Relaxed surfaces of GeGaSr2O6 (Fm-3m)

Miller indices refer to the conventional cell with roughly a = 7.7 Å. A slab's termination, or an adsorbate's site, needn't be the most stable one. Unless it was free, the lattice is the bulk crystal's, which may come from another functional.

A (210) slab (6 Ga, 6 Ge, 36 O and 12 Sr atoms, net moment 5.9 μB), relaxed in r2SCAN+rVV10:
60
Lattice="7.6885 0 0 -3.8443 8.5961 0 0 0 25.7511" pbc="T T F"
O 2.843 3.771 7.412
O 0.853 2.476 7.638
Sr 1.981 6.076 7.848
O 5.679 3.139 8.32
Ga -0.231 3.485 8.706
Ge 3.997 3.571 8.675
O 0.13 7.816 8.666
O 3.547 7.771 8.652
Sr 1.848 0.706 9.327
O 0.196 5.163 9.25
Sr 5.7 0.818 9.585
O 3.84 5.057 9.6
O 3.613 2.387 9.942
Ge -0.038 6.882 10.222
O -0.019 2.595 10.345
O -1.858 6.871 10.323
O 1.927 6.864 10.319
Ga 3.929 6.857 10.317
O 0.009 0.064 11.16
Sr 1.92 4.285 11.232
O 0.01 8.541 11.224
Sr -1.89 4.379 11.3
O 0.074 5.952 11.859
Ge -0.002 1.719 12.013
Ga 3.794 1.693 12.01
O 1.877 1.758 12.023
O 5.753 1.759 11.983
O 3.873 6.062 12.102
O 3.863 3.499 12.785
Sr 1.914 7.709 12.876
Sr -1.914 7.764 12.876
O -0.019 3.378 12.966
O -0.029 0.814 13.649
O 1.967 5.119 13.728
Ga 0.05 5.184 13.741
Ge 3.847 5.158 13.738
O -1.908 5.118 13.768
O 3.77 0.924 13.892
Sr 5.734 2.498 14.451
Sr 1.924 2.592 14.519
O -0.01 6.932 14.527
O 3.836 6.813 14.591
O 1.917 0.013 15.432
O 5.702 0.006 15.429
Ga 7.604 0.02 15.434
O 3.863 4.282 15.406
Ge 0.038 8.591 15.529
O 0.232 4.49 15.809
O 0.004 1.82 16.151
Sr -1.856 6.059 16.166
Sr 1.996 6.171 16.424
O 3.648 1.714 16.501
Ga 4.075 3.392 17.045
Ge -0.153 3.306 17.076
O -0.13 7.657 17.085
O 4.141 7.702 17.099
O 5.854 3.738 17.431
Sr 1.863 0.801 17.904
O 2.992 4.401 18.113
O 1.001 3.106 18.339

A (210) slab (6 Ga, 6 Ge, 36 O and 12 Sr atoms, net moment 3.7 μB), relaxed in r2SCAN+rVV10 with the first 30 atoms held:
60
Lattice="7.6885 0 0 -3.8443 8.5961 0 0 0 26.5211" pbc="T T F"
O 0 3.403 11.103
O 3.844 3.474 11.138
Sr -1.922 7.736 11.12
Sr 1.922 7.736 11.12
O 0 0.878 11.944
O 3.844 0.842 12.016
O -1.962 5.158 11.98
Ga 0 5.158 11.98
O 1.962 5.158 11.98
Ge 3.844 5.158 11.98
Sr 1.922 2.579 12.84
Sr 5.766 2.579 12.84
O 3.844 6.841 12.822
O 0 6.913 12.858
Ga 0 0 13.699
O 1.962 0 13.699
Ge 3.844 0 13.699
O 5.726 0 13.699
O 0 4.28 13.735
O 3.844 4.316 13.663
O 3.844 1.683 14.541
O 0 1.755 14.577
Sr -1.922 6.017 14.559
Sr 1.922 6.017 14.559
Ge 0 3.438 15.419
O 1.882 3.438 15.419
Ga 3.844 3.438 15.419
O 5.806 3.438 15.419
O 0 7.754 15.383
O 3.844 7.719 15.454
O -1.094 6.69 7.385
O 1.918 6.618 8.072
O -2.251 6.322 8.241
Ge 0.246 7.013 8.593
Ga 3.683 7.043 8.642
O 0 2.869 8.825
O 0.035 8.541 9.347
O 0.004 0.037 9.407
Sr 1.917 4.205 9.603
Sr 5.775 4.222 9.6
O 0.012 5.913 9.971
O 3.773 5.923 10.128
Ge -0.005 1.656 10.245
O 1.955 1.765 10.242
O 5.744 1.769 10.255
Ga 3.851 1.614 10.38
Sr 1.941 0.889 16.199
Sr 5.745 0.925 16.19
O 3.845 5.308 16.245
O 0.005 4.963 16.501
Ga 0.007 6.794 16.954
O 3.847 2.631 17.204
O -0.004 2.74 17.259
Ge 3.769 6.846 17.312
O 1.784 6.877 17.315
O -1.738 6.893 17.378
O -0.004 0.034 17.551
Sr 2.095 4.26 17.844
Sr 5.593 4.324 17.842
O 3.824 5.803 18.754

A (211) slab (7 Ga, 7 Ge, 42 O and 14 Sr atoms, net moment 6.6 μB), relaxed in r2SCAN+rVV10:
70
Lattice="5.4366 0 0 0 13.3169 0 0 0 26.4187" pbc="T T F"
O 2.829 7.852 7.381
O 2.838 1.113 7.48
Sr 2.816 5.698 8.552
Sr 2.798 12.176 8.593
Ga 2.816 2.409 8.748
O 0.281 5.765 8.75
Ge 2.811 8.921 8.687
O 0.266 12.448 8.708
O 4.234 3.496 9.018
O 4.157 10.022 9.01
O 1.475 9.963 9.154
O 1.418 3.38 9.313
O 2.89 1.045 10.008
Ga 0.041 11.041 10.019
Ge 0.029 4.437 10.055
O 2.857 7.806 10.099
Sr 0.08 1.164 10.173
Sr 0.068 7.82 10.206
O 4.084 5.482 10.832
O 1.333 5.607 10.794
O 1.396 12.276 10.807
O 4.031 12.146 10.89
O 0.022 3.362 11.574
O 0.064 9.935 11.597
Ge 2.784 13.303 11.646
Ga 2.795 6.664 11.682
Sr 2.764 10.003 11.72
Sr 2.757 3.377 11.751
O 1.464 1.139 12.339
O 4.119 1.076 12.383
O 1.395 7.792 12.458
O 4.184 7.758 12.492
Ga 0.053 2.219 13.209
O 2.662 5.507 13.237
Sr 0.024 5.564 13.244
Ge 0.065 8.878 13.209
Sr 0.024 12.192 13.174
O 2.662 12.249 13.182
O 4.184 9.998 13.927
O 4.119 3.363 14.036
O 1.395 9.964 13.96
O 1.464 3.3 14.08
Sr 2.757 1.062 14.668
Sr 2.764 7.753 14.698
Ga 2.795 11.092 14.737
O 0.022 1.077 14.845
Ge 2.784 4.453 14.773
O 0.064 7.821 14.821
O 4.031 5.61 15.529
O 1.396 5.48 15.612
O 1.333 12.149 15.625
O 4.084 12.274 15.587
Sr 0.08 3.275 16.245
Sr 0.068 9.936 16.213
O 2.857 9.95 16.32
Ge 0.029 0.002 16.364
O 2.89 3.394 16.411
Ga 0.041 6.715 16.4
O 1.418 1.059 17.105
O 1.475 7.793 17.265
O 4.234 0.943 17.4
O 4.157 7.734 17.409
Ga 2.816 2.03 17.67
O 0.266 5.308 17.71
Ge 2.811 8.835 17.731
O 0.281 11.991 17.669
Sr 2.798 5.58 17.826
Sr 2.816 12.058 17.867
O 2.838 3.326 18.938
O 2.829 9.904 19.038

A (311) slab (5 Ga, 5 Ge, 30 O and 10 Sr atoms, net moment 2.7 μB), relaxed in r2SCAN+rVV10 with the first 16 atoms held:
50
Lattice="5.4366 0 0 -2.7183 9.0156 0 0 0 26.9788" pbc="T T F"
Ge 0 4.918 11.757
Sr 0 1.639 12.336
O -1.331 6.121 12.324
O 1.331 6.121 12.324
O 2.718 1.622 12.373
Ga 2.718 7.376 12.916
O 0 4.115 13.459
Sr 2.718 4.098 13.495
O -1.331 8.631 13.508
O 1.331 8.631 13.508
Ge 2.718 0.82 14.075
O 1.388 2.023 14.642
O 4.049 2.023 14.642
O 2.718 6.54 14.691
Sr 0 6.557 14.655
Ga 0 3.278 15.234
O 0.077 1.081 7.764
Sr 2.704 1.164 7.803
O -1.814 7.553 8.471
O 1.135 8.145 8.512
Ga -0.17 7.014 8.708
O 2.704 3.333 8.81
Sr 0.009 3.198 9.056
Ge 5.398 0.033 9.308
O 0.07 5.632 9.79
O 1.441 1.033 9.952
O 4.171 1.256 10.049
Sr 2.696 5.643 10.129
Ga 2.735 2.489 10.581
O 2.658 8.1 10.943
O 1.293 3.7 11.17
O 4.106 3.78 11.169
Sr 0.036 8.322 11.389
Sr 2.695 8.925 15.643
O 2.665 0.03 15.761
O 1.464 4.445 15.898
O -1.303 4.555 15.884
Ge 2.727 5.806 16.428
Sr 2.773 2.424 16.847
O 1.243 6.859 16.933
O -1.423 6.95 17.141
O 0.057 2.521 17.286
Ga 0.002 8.212 17.416
O 2.526 4.723 17.966
Sr -0.03 4.952 18.01
O 4.161 0.289 18.098
O 1.653 0.492 18.386
Ge 0.101 1.215 18.469
O -0.267 3.322 20.097
O -0.059 2.023 20.171

A (110) slab (4 Ga, 4 Ge, 24 O and 8 Sr atoms, net moment 4 μB), relaxed in r2SCAN+rVV10:
40
Lattice="5.4366 0 0 0 7.6885 0 0 0 26.3299" pbc="T T F"
O 4.003 0 7.809
O 1.445 3.844 7.856
O 2.708 1.988 8.952
O 2.708 5.701 8.952
Sr 5.422 1.909 9.132
Sr 5.422 5.779 9.132
Ga 2.783 0 9.225
Ge 2.611 3.844 9.237
O 1.168 0 10.138
O 4.213 3.844 10.063
O 3.983 0 10.644
O 1.495 3.844 10.621
O 5.435 1.882 11.746
O 5.435 5.806 11.746
Ge 5.423 0 11.828
Sr 2.716 1.915 11.883
Ga 0.003 3.844 11.853
Sr 2.716 5.774 11.883
O 1.466 0 12.941
O 3.914 3.844 13.014
O 4.241 0 13.316
O 1.252 3.844 13.389
Sr 0.003 1.93 14.447
Sr 0.003 5.759 14.447
Ga 2.715 0 14.477
Ge 2.732 3.844 14.502
O 2.72 1.962 14.584
O 2.72 5.727 14.584
O 1.223 0 15.709
O 4.172 3.844 15.686
O 1.55 3.844 16.192
O 3.942 0 16.267
Ge 0.108 0 17.093
Ga 5.372 3.844 17.105
Sr 2.733 1.935 17.198
Sr 2.733 5.753 17.198
O 0.011 1.856 17.378
O 0.011 5.832 17.378
O 1.273 0 18.474
O 4.152 3.844 18.521
